Relaxed structures from a DFT study of interstitial H near the interface of HfO2/SiO2 on Si0.75Ge0.25(001) strained to Si

They can include metastable forms and reference structures, such as a clean host or a free molecule. Learned potentials proposed many of the starting structures, and made any amorphous part.

A periodic cell (Ge22H5Hf33O130Si100, charge +1), relaxed in r2SCAN:
290
Lattice="10.8885 0 0 0 10.8885 0 1.0626 -0.3853 38.1647" pbc="T T T"
Si 3.791 4.101 0.039
O 2.871 2.786 0.07
O 8.338 8.129 0.131
Si 9.501 9.266 0.186
Si 1.603 1.757 0.313
Si 1.986 7.101 0.281
Si 4.098 9.4 0.256
Si 7.222 6.983 0.39
Si 7.599 1.786 0.478
Si 9.183 3.594 0.476
H 5.205 3.538 0.692
Ge 2.85 0.065 1.515
Si 0.256 8.162 1.502
Si 8.57 0.035 1.639
Ge 5.617 8.201 1.614
Ge 8.333 5.402 1.731
Si 3.026 5.582 1.693
Ge 0.092 2.762 1.764
Si 5.893 2.63 1.857
Si 4.268 1.357 2.976
Ge 1.562 4.207 3.02
Si 9.833 6.805 2.967
Si 1.551 9.535 2.967
Ge 7.046 9.623 2.968
Si 4.393 6.832 3.117
Si 9.806 1.295 3.18
Si 7.018 4.14 3.226
Si 5.649 0.045 4.389
Ge 2.95 2.758 4.39
Si 0.223 5.528 4.449
Si 2.942 8.211 4.371
Ge 8.426 8.173 4.356
Si 0.295 -0.04 4.478
Si 8.415 2.705 4.477
Si 5.677 5.495 4.549
Si 1.611 1.374 5.824
Si 7.003 1.376 5.775
Si 4.287 4.119 5.81
Si 9.781 4.112 5.814
Si 1.597 6.869 5.764
Si 7.072 6.853 5.847
Si 9.769 9.53 5.782
Si 4.311 9.556 5.783
Ge 8.384 0.008 7.153
Si 2.992 0.05 7.181
Si 0.243 2.74 7.188
Ge 5.64 2.728 7.164
Ge 2.929 5.496 7.178
Si 8.435 5.484 7.19
Ge 0.206 8.159 7.18
Si 5.683 8.209 7.186
Si 9.759 1.38 8.545
Si 4.318 1.379 8.602
Si 1.573 4.116 8.57
Ge 7.024 4.131 8.559
Si 4.34 6.832 8.563
Si 9.751 6.811 8.614
Si 7.034 9.546 8.581
Ge 1.592 9.576 8.557
Si 5.713 0.038 9.949
Si 11.059 0.009 9.927
Si 2.974 2.801 9.919
Ge 8.379 2.708 9.967
Si 5.653 5.478 9.961
Si 11.117 5.455 9.965
Ge 2.982 8.184 9.972
Si 8.384 8.191 9.959
Si 1.574 1.405 11.148
Si 9.722 4.122 11.301
Si 1.58 6.813 11.342
Si 7.007 6.837 11.305
Si 4.394 9.571 11.302
Si 7.02 1.351 11.413
Si 4.332 4.12 11.376
Si 9.716 9.55 11.369
Ge 2.978 0.113 12.523
Ge 11.073 2.664 12.56
Si 2.993 5.538 12.718
Ge 8.351 5.479 12.711
Si 11.113 8.183 12.697
Si 8.352 -0.02 12.813
Si 5.679 2.736 12.781
Ge 5.699 8.197 12.762
Ge 1.577 4.077 13.899
Si 1.662 9.6 13.885
Si 4.303 1.335 14.096
Si 9.782 1.323 14.078
Si 9.759 6.853 14.096
Si 6.999 4.106 14.178
Si 4.25 6.917 14.197
Ge 7.047 9.528 14.365
Si 2.65 2.504 15.246
Si 0.556 0.174 15.31
Si 8.724 2.968 15.338
Si 10.934 5.214 15.253
Si 3.267 8.77 15.369
Si 5.066 10.419 15.421
Si 5.846 5.76 15.462
Si 8.262 7.835 15.64
O 1.58 1.373 15.748
O 9.833 4.1 15.81
O 7.072 6.752 15.891
H 0.819 5.824 16.354
O 3.068 3.31 16.587
O 8.181 2.187 16.666
O 11.19 10.234 16.706
H 5.31 -0.038 16.827
O 2.474 8.639 16.829
O 5.11 5.414 16.873
O 8.905 8.079 17.131
Si 1.274 9.353 17.688
O 6.473 3.552 18.03
Si 2.591 3.379 18.134
Si 7.854 2.713 18.165
O 1.065 3.972 18.237
O 10.03 5.902 18.155
Si 5.312 4.65 18.278
Si 9.787 7.49 18.372
O 11.22 8.24 18.387
O 2.681 1.897 18.745
O 9.222 3.462 18.657
O 3.826 4.218 18.799
Si 10.498 4.484 18.813
O 1.962 10.261 18.834
O 7.433 1.5 19.12
O 5.949 5.572 19.445
Si 2.059 0.752 19.684
O 8.997 7.727 19.794
O 11.443 1.269 20.04
O 6.653 10.064 20.132
Si 7.518 0.54 20.406
O 10.72 4.734 20.383
O 9.115 0.252 20.589
O 2.918 0.561 21.032
Si 6.374 5.18 20.962
Si 10.378 1.025 21.206
O 7.818 4.522 21.234
Si 9.181 7.982 21.39
Hf 5.983 8.792 21.462
O 5.268 4.147 21.585
O 6.366 6.651 21.668
O 10.348 8.949 21.746
O 7.06 1.204 21.798
O 3.235 5.746 21.816
Hf 9.702 4.455 21.986
O 4.133 8.219 22.044
O 10.017 2.409 22.051
O 9.307 6.572 22.241
O 7.837 8.563 22.21
O 2.834 3.13 22.316
Si 3.872 4.352 22.341
O 1.532 7.686 22.303
O 11.034 0.273 22.487
Si 2.995 7.172 22.524
O 5.378 10.265 22.727
Hf 3.128 1.023 22.942
O 11.276 4.809 23.299
Hf 0.678 9.224 23.279
O 2.569 9.944 23.443
Hf 7.561 6.624 23.489
Hf 6.561 0.838 23.684
O 4.883 1.945 23.733
O 1.572 1.806 23.889
O 3.824 4.584 24.001
O 6.451 4.994 23.974
Hf 10.417 1.529 24.105
O 8.842 4.851 24.104
O 8.39 1.97 24.157
O 3.326 7.191 24.201
O 5.861 7.601 24.2
Hf 1.828 3.82 24.322
Hf 4.421 9.178 24.274
O 11.444 7.817 24.814
Hf 10.411 6.021 24.884
O 8.712 7.441 24.941
O 10.618 10.592 24.885
O 6.199 10.134 25.042
Hf 5.018 5.909 25.136
O 3.692 0.328 25.212
Hf 7.485 3.593 25.163
O 10.976 3.066 25.406
O 1.359 5.468 25.622
O 6.56 1.658 25.696
Hf 4.52 2.19 25.864
O 2.695 3.001 26.051
O 5.569 3.999 26.087
Hf 2.135 7.305 26.161
O 3.693 8.761 26.18
O 6.679 6.26 26.477
O 3.739 6.011 26.665
O 8.585 9.755 26.67
O 9.767 5.98 26.762
Hf 6.803 -0.262 26.901
Hf 8.277 7.572 26.931
Hf 10.502 10.411 26.936
O 1.433 0.767 27.007
O 1.257 9.109 27.021
O 7.975 3.743 27.058
Hf 2.998 10.463 27.05
O 9.902 1.443 27.179
Hf 0.912 2.706 27.294
O 4.665 0.884 27.503
O 6.479 8.8 27.709
Hf 6.485 4.903 28.039
O 1.915 6.888 28.224
O 9.951 7.928 28.174
O 7.243 1.116 28.338
O 10.365 3.898 28.356
Hf 8.852 2.481 28.521
O 2.212 3.776 28.471
O 4.874 3.658 28.607
Hf 3.353 5.458 28.642
O 7.999 6.158 28.704
Hf 9.931 5.841 28.895
O 5.2 6.374 29.004
O 2.741 9.7 29.018
O 10.59 10.321 29.027
Hf 11.694 8.498 29.126
Hf 5.567 1.863 29.329
O 0.886 1.849 29.511
O 7.271 3.455 29.547
Hf 5.755 8.31 29.538
O 5.381 10.458 29.799
O 3.701 1.486 30.049
Hf 2.325 2.948 30.34
O 11.039 6.922 30.273
O 9.237 1.86 30.428
O 2.871 5.103 30.534
O 7.37 8.209 30.529
Hf 10.862 0.473 30.738
Hf 3.583 10.339 30.66
O 9.51 4.643 30.892
O 4.387 8.448 31.043
O 0.884 9.346 31.042
O 5.83 2.468 31.367
Hf 7.9 3.223 31.529
O 1.916 0.832 31.756
O 1.03 3.666 31.808
Si 10.552 4.482 32.104
Si 7.69 8.402 32.098
O 3.472 3.358 32.204
O 7.056 4.912 32.22
Hf 11.139 7.845 32.279
O 2.37 7.189 32.415
O 9.148 7.839 32.379
O 9.851 0.098 32.455
O 7.434 9.945 32.492
Si 4.799 2.568 32.622
Hf 2.484 5.162 32.598
O 7.77 1.709 32.804
O 11.21 5.789 32.778
O 6.479 7.578 32.908
O 3.19 9.811 32.853
O 4.23 1.099 33.043
Si 8.375 0.249 33.089
Si 2.718 0.445 33.134
O 4.709 5.922 33.094
Hf 4.038 7.929 33.096
O 9.734 3.567 33.213
Si 6.359 5.925 33.23
O 5.415 3.303 33.946
O 11.204 8.691 34.086
O 1.897 0.744 34.461
O 2.425 5.163 34.579
O 7.179 5.825 34.649
O 8.207 0.08 34.724
Si 9.956 3.427 34.861
O 3.411 7.583 34.975
O 11.475 2.86 35.213
O 8.766 2.518 35.443
O 9.637 4.907 35.415
O 9.257 7.46 35.41
O 3.446 2.53 35.458
Si 5.059 2.815 35.455
Si 10.764 8.116 35.512
Si 1.919 1.937 35.559
Si 8.483 6.05 35.598
Si 2.436 6.421 35.586
Si 7.768 1.265 35.722
O 6.16 1.635 35.716
O 11.823 6.956 35.909
O 5.308 3.92 36.657
O 10.824 9.203 36.761
O 1.857 1.27 37.043
O 2.859 5.851 37.075
O 7.872 5.964 37.111
O 8.064 0.804 37.243
H 5.812 9.583 37.214
H 10.747 3.659 37.331
O 4.034 7.924 37.961

A periodic cell (Ge22H5Hf33O130Si100, charge +1), relaxed in r2SCAN:
290
Lattice="10.8885 0 0 0 10.8885 0 1.0626 -0.3853 38.1647" pbc="T T T"
O 2.915 2.79 -0.003
O 8.304 8.106 0.095
Si 9.464 9.254 0.193
Si 1.646 1.774 0.323
Si 1.993 7.07 0.285
Si 4.089 9.39 0.279
Si 4.053 3.87 0.415
Si 7.198 6.964 0.412
Si 7.537 1.798 0.493
Si 9.169 3.577 0.491
Ge 2.854 0.068 1.537
Si 0.244 8.147 1.496
Si 8.528 0.041 1.642
Ge 5.599 8.187 1.641
Si 5.732 2.76 1.663
Ge 8.322 5.389 1.741
Si 3.039 5.554 1.701
Ge 0.104 2.764 1.76
Si 4.299 1.376 2.963
Ge 1.556 4.207 3.04
Si 9.819 6.801 2.969
Si 1.529 9.536 2.964
Ge 7.033 9.617 2.983
Si 4.355 6.83 3.141
Si 9.792 1.296 3.167
Si 6.947 4.111 3.168
Si 5.631 0.046 4.39
Ge 2.948 2.742 4.386
Si 8.375 2.715 4.436
Si 2.918 8.222 4.381
Ge 8.416 8.167 4.361
Si 0.274 -0.038 4.474
Si 0.204 5.525 4.456
Si 5.663 5.483 4.536
Si 1.597 1.37 5.82
Si 6.995 1.377 5.763
Si 4.274 4.115 5.806
Si 9.747 4.103 5.797
Si 7.055 6.842 5.841
Si 1.579 6.869 5.768
Si 9.756 9.529 5.783
Si 4.294 9.561 5.784
Ge 8.37 0.01 7.148
Si 2.977 0.052 7.183
Si 0.222 2.74 7.174
Ge 5.63 2.725 7.157
Ge 2.916 5.493 7.174
Si 8.42 5.48 7.186
Si 5.667 8.205 7.178
Ge 11.08 8.159 7.184
Si 9.746 1.379 8.539
Si 4.306 1.381 8.598
Si 1.554 4.114 8.56
Ge 7.01 4.129 8.556
Si 4.326 6.83 8.558
Si 9.734 6.808 8.611
Si 7.02 9.546 8.573
Ge 1.58 9.576 8.557
Si 5.701 0.037 9.944
Si 11.046 0.011 9.924
Si 2.959 2.803 9.912
Ge 8.368 2.707 9.963
Si 5.641 5.477 9.957
Si 11.104 5.455 9.96
Ge 2.971 8.183 9.969
Si 8.37 8.192 9.954
Si 1.563 1.405 11.143
Si 9.71 4.122 11.297
Si 1.569 6.813 11.338
Si 6.994 6.838 11.301
Si 4.382 9.57 11.299
Si 7.009 1.35 11.409
Si 4.317 4.121 11.37
Si 9.703 9.551 11.364
Ge 2.966 0.114 12.519
Ge 11.063 2.665 12.556
Si 2.982 5.539 12.715
Ge 8.341 5.482 12.706
Si 11.102 8.185 12.692
Si 8.341 -0.019 12.81
Si 5.667 2.737 12.774
Ge 5.688 8.197 12.76
Ge 1.568 4.078 13.896
Si 1.652 9.601 13.883
Si 4.293 1.336 14.09
Si 9.774 1.324 14.075
Si 9.75 6.854 14.092
Si 6.99 4.107 14.171
Si 4.241 6.916 14.195
Ge 7.038 9.529 14.363
Si 2.643 2.505 15.242
Si 10.925 5.216 15.248
Si 0.548 0.177 15.309
Si 8.716 2.973 15.332
Si 3.26 8.771 15.365
Si 5.056 10.421 15.416
Si 5.84 5.761 15.457
Si 8.254 7.837 15.637
O 1.573 1.376 15.75
O 9.823 4.104 15.811
O 7.065 6.752 15.893
H 0.808 5.826 16.351
O 3.068 3.309 16.584
O 8.174 2.194 16.663
O 11.185 10.24 16.709
H 5.297 -0.034 16.823
O 2.468 8.641 16.828
O 5.112 5.41 16.873
O 8.898 8.079 17.132
Si 1.27 9.357 17.684
O 6.468 3.546 18.049
Si 2.591 3.381 18.128
Si 7.854 2.714 18.163
O 1.064 3.971 18.235
O 10.029 5.905 18.16
Si 5.309 4.651 18.278
Si 9.784 7.494 18.369
O 11.216 8.246 18.389
O 2.683 1.901 18.746
O 9.22 3.464 18.659
O 3.822 4.222 18.8
Si 10.498 4.485 18.808
O 1.959 10.262 18.835
O 7.446 1.495 19.119
O 5.947 5.576 19.448
Si 2.06 0.754 19.679
O 8.999 7.728 19.798
O 0.558 1.274 20.042
O 6.66 10.066 20.136
Si 7.525 0.541 20.407
O 10.723 4.732 20.381
O 9.12 0.249 20.599
O 2.92 0.564 21.03
Si 6.377 5.182 20.961
Si 10.384 1.026 21.208
O 7.822 4.528 21.24
Si 9.187 7.984 21.391
Hf 5.991 8.791 21.46
O 5.275 4.147 21.589
O 6.369 6.651 21.671
O 7.065 1.208 21.799
O 3.242 5.749 21.821
O 10.353 8.951 21.752
Hf 9.708 4.457 21.982
O 10.022 2.409 22.056
O 4.141 8.223 22.056
O 9.316 6.574 22.247
O 7.843 8.561 22.214
O 2.838 3.134 22.319
Si 3.879 4.354 22.343
O 1.54 7.69 22.308
O 11.045 0.276 22.489
Si 3.002 7.174 22.529
O 5.388 10.265 22.729
Hf 3.133 1.025 22.936
O 11.281 4.809 23.302
Hf 0.686 9.228 23.28
O 2.578 9.949 23.448
Hf 7.567 6.623 23.487
Hf 6.568 0.84 23.683
O 4.889 1.945 23.735
O 1.582 1.808 23.894
O 3.832 4.585 24.005
O 6.457 4.994 23.981
Hf 10.425 1.533 24.103
O 8.848 4.853 24.11
O 8.397 1.972 24.162
O 3.331 7.191 24.206
O 5.868 7.599 24.205
Hf 1.835 3.822 24.323
Hf 4.43 9.178 24.275
O 11.45 7.821 24.817
Hf 10.418 6.025 24.883
O 8.716 7.441 24.944
O 10.626 10.598 24.889
O 6.209 10.135 25.045
Hf 5.025 5.911 25.139
O 3.705 0.328 25.22
Hf 7.494 3.595 25.165
O 10.985 3.066 25.411
O 1.365 5.471 25.623
O 6.566 1.659 25.7
Hf 4.527 2.192 25.864
O 2.702 3.005 26.056
O 5.577 4.001 26.095
Hf 2.142 7.308 26.161
O 3.702 8.761 26.183
O 6.685 6.264 26.485
O 3.745 6.012 26.668
O 8.595 9.758 26.674
O 9.776 5.985 26.763
Hf 6.814 -0.257 26.901
Hf 8.285 7.574 26.932
Hf 10.513 10.412 26.937
O 1.444 0.768 27.014
O 1.267 9.111 27.025
O 7.983 3.744 27.063
Hf 3.011 10.466 27.051
O 9.914 1.444 27.188
Hf 0.924 2.708 27.297
O 4.671 0.893 27.513
O 6.488 8.808 27.716
Hf 6.494 4.906 28.042
O 1.919 6.887 28.227
O 9.961 7.932 28.177
O 7.251 1.119 28.344
O 10.377 3.9 28.361
Hf 8.862 2.485 28.522
O 2.223 3.777 28.479
O 4.885 3.662 28.619
Hf 3.361 5.461 28.642
O 8.012 6.155 28.706
Hf 9.944 5.846 28.894
O 5.204 6.379 29.006
O 2.759 9.697 29.018
O 10.603 10.323 29.033
Hf 0.819 8.502 29.127
Hf 5.577 1.866 29.337
O 0.908 1.852 29.521
Hf 5.751 8.315 29.539
O 7.282 3.456 29.556
O 5.386 10.464 29.811
O 3.718 1.492 30.071
Hf 2.343 2.956 30.35
O 11.048 6.931 30.277
O 9.254 1.866 30.431
O 2.887 5.105 30.539
O 7.359 8.183 30.535
Hf 10.88 0.478 30.738
Hf 3.584 10.341 30.666
O 9.521 4.646 30.903
O 0.915 9.355 31.045
O 4.394 8.454 31.058
O 5.842 2.49 31.385
Hf 7.918 3.228 31.53
O 1.939 0.845 31.772
O 1.044 3.676 31.814
Si 10.563 4.488 32.114
Si 7.697 8.397 32.097
O 3.49 3.375 32.231
O 7.078 4.914 32.25
Hf 11.147 7.857 32.281
O 9.864 0.091 32.447
O 2.375 7.205 32.421
O 9.158 7.841 32.369
O 7.442 9.946 32.468
Si 4.82 2.59 32.642
Hf 2.488 5.177 32.599
O 7.785 1.707 32.798
O 11.217 5.8 32.782
O 6.505 7.578 32.94
O 3.215 9.834 32.873
Si 8.385 0.244 33.072
Si 2.745 0.47 33.149
O 4.257 1.126 33.087
O 4.715 5.932 33.1
Hf 4.037 7.943 33.111
O 9.754 3.57 33.225
Si 6.36 5.928 33.241
O 5.443 3.309 33.989
O 11.181 8.694 34.091
O 1.934 0.788 34.477
O 2.428 5.168 34.575
O 8.217 0.061 34.704
O 7.124 5.791 34.702
Si 9.963 3.427 34.874
O 3.397 7.589 34.977
O 11.487 2.877 35.231
O 8.764 2.509 35.432
O 9.613 4.903 35.426
O 9.228 7.453 35.41
O 3.475 2.576 35.512
Si 5.079 2.754 35.468
Si 10.743 8.113 35.517
Si 1.934 1.963 35.591
Si 8.467 6.046 35.614
Si 2.421 6.424 35.59
Si 7.804 1.229 35.726
O 6.179 1.599 35.745
O 11.798 6.943 35.891
H 6.083 4.612 36.572
O 5.446 3.89 36.754
O 10.799 9.192 36.764
O 1.882 1.279 37.056
O 2.856 5.852 37.061
O 7.811 5.929 37.118
O 8.124 0.757 37.225
H 5.805 9.565 37.231
H 10.706 3.64 37.334
O 4.037 7.902 37.975

A periodic cell (Ge22H5Hf33O130Si100, charge -1), relaxed in r2SCAN:
290
Lattice="10.8885 0 0 0 10.8885 0 1.0626 -0.3853 38.1647" pbc="T T T"
O 2.696 2.815 -0.001
O 8.314 8.149 0.119
Si 3.944 3.855 0.191
Si 9.472 9.288 0.223
Si 1.547 1.716 0.323
Si 1.995 7.088 0.325
Si 4.082 9.4 0.308
Si 7.227 6.974 0.42
Si 7.533 1.837 0.496
Si 9.172 3.589 0.502
H 6.435 4.23 0.468
Si 5.779 3.066 1.376
Si 0.254 8.176 1.523
Ge 2.882 0.106 1.568
Si 8.493 0.056 1.648
Si 3.047 5.507 1.647
Ge 5.599 8.167 1.642
Ge 0.066 2.74 1.787
Ge 8.354 5.411 1.756
Si 4.415 1.479 2.88
Ge 1.57 4.187 3.015
Si 9.843 6.801 2.984
Si 1.558 9.552 2.97
Ge 7.016 9.609 2.991
Si 6.976 4.091 3.15
Si 4.341 6.789 3.113
Si 9.762 1.282 3.192
Ge 2.974 2.71 4.344
Si 5.597 0.059 4.362
Si 0.222 5.496 4.448
Si 2.931 8.2 4.372
Ge 8.416 8.161 4.36
Si 0.278 -0.041 4.477
Si 8.355 2.702 4.457
Si 5.677 5.459 4.51
Si 6.978 1.348 5.762
Si 1.609 1.378 5.804
Si 4.272 4.098 5.78
Si 9.749 4.09 5.794
Si 1.587 6.848 5.761
Si 7.051 6.826 5.829
Si 4.308 9.549 5.772
Si 9.758 9.52 5.781
Ge 8.369 -0.001 7.146
Ge 5.622 2.712 7.147
Si 2.978 0.039 7.165
Si 0.228 2.73 7.171
Ge 2.93 5.477 7.166
Si 8.419 5.468 7.178
Ge 11.083 8.141 7.174
Si 5.669 8.19 7.174
Si 9.75 1.368 8.534
Ge 7.008 4.112 8.546
Ge 1.582 9.564 8.544
Si 4.303 1.367 8.591
Si 1.562 4.104 8.556
Si 4.333 6.815 8.556
Si 9.735 6.794 8.605
Si 7.022 9.529 8.57
Si 5.701 0.024 9.94
Si 11.049 -0.003 9.918
Si 2.961 2.788 9.91
Ge 8.368 2.695 9.957
Si 11.108 5.443 9.956
Si 5.643 5.459 9.954
Ge 2.973 8.171 9.961
Si 8.372 8.178 9.953
Si 1.564 1.391 11.142
Si 9.712 4.108 11.292
Si 1.571 6.802 11.336
Si 6.995 6.822 11.297
Si 4.382 9.558 11.295
Si 7.01 1.339 11.405
Si 4.321 4.105 11.369
Si 9.707 9.538 11.362
Ge 2.967 0.101 12.521
Ge 11.065 2.653 12.556
Si 2.984 5.525 12.713
Ge 8.344 5.468 12.704
Si 11.104 8.173 12.694
Si 8.345 -0.03 12.808
Si 5.669 2.723 12.777
Ge 5.688 8.183 12.756
Ge 1.57 4.064 13.9
Si 1.653 9.589 13.89
Si 4.295 1.323 14.094
Si 9.775 1.313 14.079
Si 9.751 6.841 14.093
Si 6.993 4.095 14.174
Si 4.243 6.903 14.197
Ge 7.039 9.516 14.359
Si 2.645 2.492 15.245
Si 10.924 5.202 15.248
Si 0.551 0.169 15.312
Si 8.718 2.963 15.335
Si 3.263 8.759 15.368
Si 5.059 10.407 15.417
Si 5.846 5.75 15.458
Si 8.254 7.825 15.636
O 1.574 1.366 15.769
O 9.824 4.092 15.829
O 7.066 6.741 15.915
H 0.801 5.811 16.359
O 3.07 3.291 16.598
O 8.175 2.19 16.677
O 11.188 10.237 16.723
H 5.296 -0.055 16.828
O 2.476 8.638 16.844
O 5.118 5.395 16.88
O 8.9 8.069 17.138
Si 1.274 9.352 17.69
Si 2.594 3.37 18.137
O 6.474 3.54 18.079
Si 7.86 2.707 18.173
O 10.03 5.899 18.183
O 1.069 3.963 18.255
Si 5.312 4.645 18.286
Si 9.786 7.491 18.372
O 11.219 8.241 18.4
O 9.225 3.455 18.678
O 2.683 1.895 18.77
O 3.826 4.212 18.811
Si 10.502 4.478 18.822
O 1.957 10.254 18.854
O 7.455 1.485 19.131
O 5.941 5.574 19.459
Si 2.058 0.745 19.697
O 9.001 7.732 19.805
O 11.443 1.264 20.06
O 6.657 10.063 20.154
Si 7.523 0.539 20.423
O 10.726 4.723 20.397
O 9.116 0.244 20.624
Si 6.378 5.181 20.971
O 2.915 0.557 21.051
Si 10.382 1.023 21.229
O 7.821 4.522 21.247
Si 9.188 7.982 21.398
Hf 5.988 8.789 21.481
O 5.273 4.149 21.601
O 6.374 6.652 21.679
O 7.058 1.208 21.811
O 3.238 5.747 21.83
O 10.355 8.946 21.766
Hf 9.708 4.454 21.998
O 4.135 8.219 22.043
O 10.022 2.407 22.072
O 9.313 6.571 22.25
O 7.846 8.562 22.225
O 2.841 3.129 22.332
O 1.537 7.685 22.321
Si 3.877 4.354 22.356
O 11.04 0.272 22.509
Si 3.002 7.175 22.537
O 5.381 10.266 22.744
Hf 3.136 1.022 22.959
O 11.282 4.804 23.315
Hf 0.683 9.224 23.299
Hf 7.572 6.627 23.502
O 2.575 9.941 23.46
Hf 6.567 0.84 23.701
O 4.891 1.948 23.749
O 1.58 1.804 23.904
O 3.828 4.59 24.014
O 6.458 4.999 23.981
Hf 10.424 1.528 24.131
O 8.849 4.854 24.119
O 8.397 1.969 24.17
O 3.337 7.198 24.211
O 5.868 7.607 24.205
Hf 1.835 3.818 24.343
Hf 4.427 9.185 24.296
O 11.452 7.816 24.831
Hf 10.418 6.022 24.903
O 10.622 10.587 24.9
O 8.72 7.443 24.954
Hf 5.028 5.912 25.148
O 6.21 10.138 25.057
O 3.705 0.325 25.222
Hf 7.489 3.596 25.175
O 10.987 3.063 25.425
O 1.37 5.469 25.635
O 6.569 1.661 25.709
Hf 4.53 2.185 25.889
O 2.706 2.998 26.065
O 5.575 4 26.088
Hf 2.147 7.304 26.181
O 3.705 8.762 26.198
O 6.689 6.26 26.482
O 3.75 6.011 26.672
O 8.589 9.758 26.688
O 9.778 5.984 26.775
Hf 6.804 -0.257 26.925
O 1.442 0.762 27.006
Hf 8.286 7.574 26.951
O 1.269 9.107 27.035
Hf 10.508 10.406 26.959
O 7.984 3.748 27.064
Hf 3.004 10.46 27.076
O 9.908 1.44 27.192
Hf 0.926 2.701 27.329
O 4.682 0.871 27.512
O 6.48 8.802 27.718
Hf 6.497 4.903 28.054
O 1.942 6.896 28.238
O 9.959 7.934 28.186
O 7.254 1.123 28.351
O 10.375 3.903 28.36
Hf 8.864 2.484 28.542
O 2.226 3.781 28.481
O 4.892 3.656 28.605
Hf 3.368 5.457 28.665
O 8.007 6.165 28.707
Hf 9.939 5.84 28.923
O 5.215 6.373 29.01
O 2.753 9.717 29.037
O 10.603 10.322 29.035
Hf 0.817 8.497 29.149
Hf 5.584 1.87 29.367
O 0.903 1.855 29.496
O 7.285 3.461 29.56
Hf 5.755 8.314 29.554
O 5.406 10.478 29.82
O 3.71 1.498 30.041
O 11.061 6.915 30.271
O 9.265 1.874 30.43
Hf 2.334 2.955 30.363
O 2.894 5.092 30.545
O 7.373 8.192 30.527
Hf 3.605 10.356 30.687
Hf 10.879 0.477 30.751
O 9.52 4.664 30.884
O 4.39 8.459 31.041
O 0.88 9.344 31.051
O 5.823 2.496 31.386
Hf 7.909 3.236 31.561
O 1.92 0.84 31.742
O 1.027 3.673 31.806
Si 10.551 4.494 32.111
Si 7.696 8.387 32.1
O 3.469 3.353 32.228
O 7.047 4.918 32.222
Hf 11.15 7.856 32.323
O 9.854 0.09 32.435
O 2.377 7.189 32.416
O 9.157 7.821 32.357
O 7.447 9.933 32.47
Hf 2.492 5.162 32.637
Si 4.801 2.571 32.664
O 7.77 1.686 32.763
O 11.216 5.796 32.783
O 3.173 9.809 32.84
O 6.478 7.575 32.905
O 4.23 1.075 32.995
Si 8.38 0.236 33.086
Si 2.709 0.447 33.139
O 4.706 5.925 33.099
Hf 4.034 7.931 33.127
O 9.714 3.58 33.196
Si 6.357 5.923 33.251
O 5.408 3.279 33.993
O 11.181 8.731 34.09
O 1.866 0.738 34.442
O 2.431 5.183 34.59
O 7.179 5.829 34.65
O 8.222 0.066 34.702
Si 9.944 3.425 34.872
O 3.399 7.594 34.971
O 11.466 2.852 35.182
O 3.436 2.477 35.426
O 8.732 2.514 35.378
O 9.627 4.913 35.399
O 9.248 7.471 35.368
Si 5.058 2.773 35.528
Si 10.741 8.143 35.53
Si 1.902 1.911 35.581
Si 8.481 6.063 35.617
Si 2.422 6.436 35.619
Si 7.776 1.239 35.73
O 6.159 1.557 35.687
O 11.798 6.964 35.85
O 5.332 3.81 36.739
O 10.816 9.207 36.777
O 1.791 1.208 37.03
O 2.819 5.886 37.088
O 7.875 6.013 37.108
O 8.163 0.776 37.21
H 5.81 9.567 37.26
H 10.764 3.658 37.361
O 4.028 7.919 37.98
